Relaxed structures: Pa-3 RuS2(100) on Cmcm Sr3Sn2O7(100)

1 cell of RuS2(100) on 1 of Sr3Sn2O7(100), with [001] along [001]; the film is strained by +3.1% and +1.6% in the plane and −0.7% along its normal. The learned potential PET-MAD placed the film on the substrate, for up to three pairs of terminations. DFT then relaxed up to 6 Å on each side of the interface, with the rest of the substrate held and the rest of the film rigid, and the same atoms of each slab alone.

The interface (28 O, 16 Ru, 32 S, 8 Sn and 12 Sr atoms), relaxed in r2SCAN+rVV10:
96
Lattice="5.7091 0 0 0 5.7909 0 0 0 56" pbc="T T F"
O 1.438 1.78 7.573
O 4.27 4.007 7.573
Sr 4.271 1.554 7.793
Sr 1.43 4.234 7.794
O 5.701 0.005 9.317
O 2.845 5.782 9.33
Sn 1.426 1.437 9.571
Sn 4.282 4.35 9.572
O 0.005 2.9 9.881
O 2.86 2.887 9.889
O 1.421 1.052 11.591
Sr 4.281 1.466 11.601
Sr 1.431 4.325 11.6
O 4.282 4.738 11.59
O 0 2.896 13.312
O 2.854 2.896 13.312
Sn 1.427 1.442 13.607
Sn 4.282 4.349 13.607
O 0 0 13.849
O 2.854 0 13.849
Sr 4.282 1.51 15.422
Sr 1.427 4.281 15.422
O 1.427 1.758 15.634
O 4.282 4.033 15.634
O 4.282 1.137 17.806
O 1.427 4.654 17.806
Sr 1.427 1.386 18.017
Sr 4.282 4.405 18.017
O 0 2.896 19.59
O 2.854 2.896 19.59
Sn 4.282 1.453 19.832
Sn 1.427 4.338 19.832
O 0 0 20.128
O 2.854 0 20.128
Sr 1.472 1.435 21.831
Sr 4.327 4.358 21.831
O 4.238 1.834 21.851
O 1.383 3.958 21.852
O 2.943 5.672 23.55
O 0.088 0.121 23.55
Sn 4.236 1.462 23.875
Sn 1.381 4.332 23.875
O 2.645 2.719 24.085
O 5.5 3.074 24.084
Sr 1.182 1.324 25.606
Sr 4.036 4.47 25.604
O 4.452 1.077 25.898
O 1.599 4.718 25.898
S 2.473 2.19 27.921
S 5.329 3.615 27.921
Ru 4.581 1.499 28.422
Ru 1.727 4.306 28.423
S 1.124 0.795 28.965
S 3.979 5.01 28.965
S 4.074 2.09 30.55
S 1.22 3.715 30.551
Ru 1.841 1.444 31.181
Ru 4.694 4.36 31.18
S 5.346 0.792 31.799
S 2.492 5.014 31.801
S 2.488 2.106 33.343
S 5.338 3.697 33.34
Ru 4.7 1.46 33.957
Ru 1.845 4.352 33.959
S 1.204 0.804 34.576
S 4.062 5.009 34.574
S 4.062 2.113 36.131
S 1.202 3.699 36.13
Ru 1.849 1.455 36.749
Ru 4.699 4.35 36.748
S 5.341 0.8 37.364
S 2.485 5.002 37.365
S 2.488 2.106 38.923
S 5.338 3.697 38.92
Ru 4.7 1.46 39.537
Ru 1.845 4.352 39.539
S 1.204 0.804 40.156
S 4.062 5.009 40.154
S 4.062 2.113 41.711
S 1.202 3.699 41.711
Ru 1.849 1.455 42.329
Ru 4.699 4.35 42.329
S 5.341 0.8 42.944
S 2.485 5.002 42.945
S 2.495 2.118 44.496
S 5.35 3.682 44.494
Ru 4.705 1.442 45.114
Ru 1.851 4.358 45.115
S 1.187 0.802 45.731
S 4.043 4.998 45.73
S 3.994 2.106 47.331
S 1.138 3.694 47.334
Ru 1.743 1.391 47.788
Ru 4.594 4.404 47.788
S 5.303 0.764 48.449
S 2.449 5.036 48.453

The strained slab of Pa-3 RuS2(100) alone (16 Ru and 32 S atoms), relaxed in r2SCAN+rVV10:
48
Lattice="5.7091 0 0 0 5.7909 0 0 0 34.56" pbc="T T F"
S 2.461 2.15 6.954
S 5.316 3.666 6.954
Ru 4.584 1.529 7.622
Ru 1.729 4.286 7.622
S 1.135 0.806 8.096
S 3.989 5.009 8.095
S 4.041 2.117 9.683
S 1.186 3.698 9.683
Ru 1.833 1.455 10.309
Ru 4.686 4.36 10.308
S 5.332 0.798 10.935
S 2.477 5.018 10.936
S 2.479 2.111 12.479
S 5.328 3.702 12.476
Ru 4.691 1.465 13.093
Ru 1.836 4.357 13.095
S 1.194 0.809 13.712
S 4.053 5.014 13.71
S 4.053 2.118 15.267
S 1.193 3.704 15.266
Ru 1.84 1.46 15.885
Ru 4.689 4.355 15.884
S 5.331 0.805 16.5
S 2.475 5.007 16.501
S 2.479 2.111 18.059
S 5.328 3.702 18.056
Ru 4.691 1.465 18.673
Ru 1.836 4.357 18.675
S 1.194 0.809 19.293
S 4.053 5.014 19.291
S 4.053 2.118 20.847
S 1.193 3.704 20.847
Ru 1.84 1.46 21.465
Ru 4.689 4.355 21.465
S 5.331 0.805 22.08
S 2.475 5.007 22.081
S 2.486 2.123 23.632
S 5.34 3.687 23.631
Ru 4.696 1.447 24.25
Ru 1.841 4.363 24.251
S 1.177 0.807 24.867
S 4.034 5.003 24.866
S 3.985 2.111 26.467
S 1.129 3.699 26.47
Ru 1.734 1.396 26.924
Ru 4.584 4.409 26.925
S 5.293 0.769 27.585
S 2.44 5.041 27.59
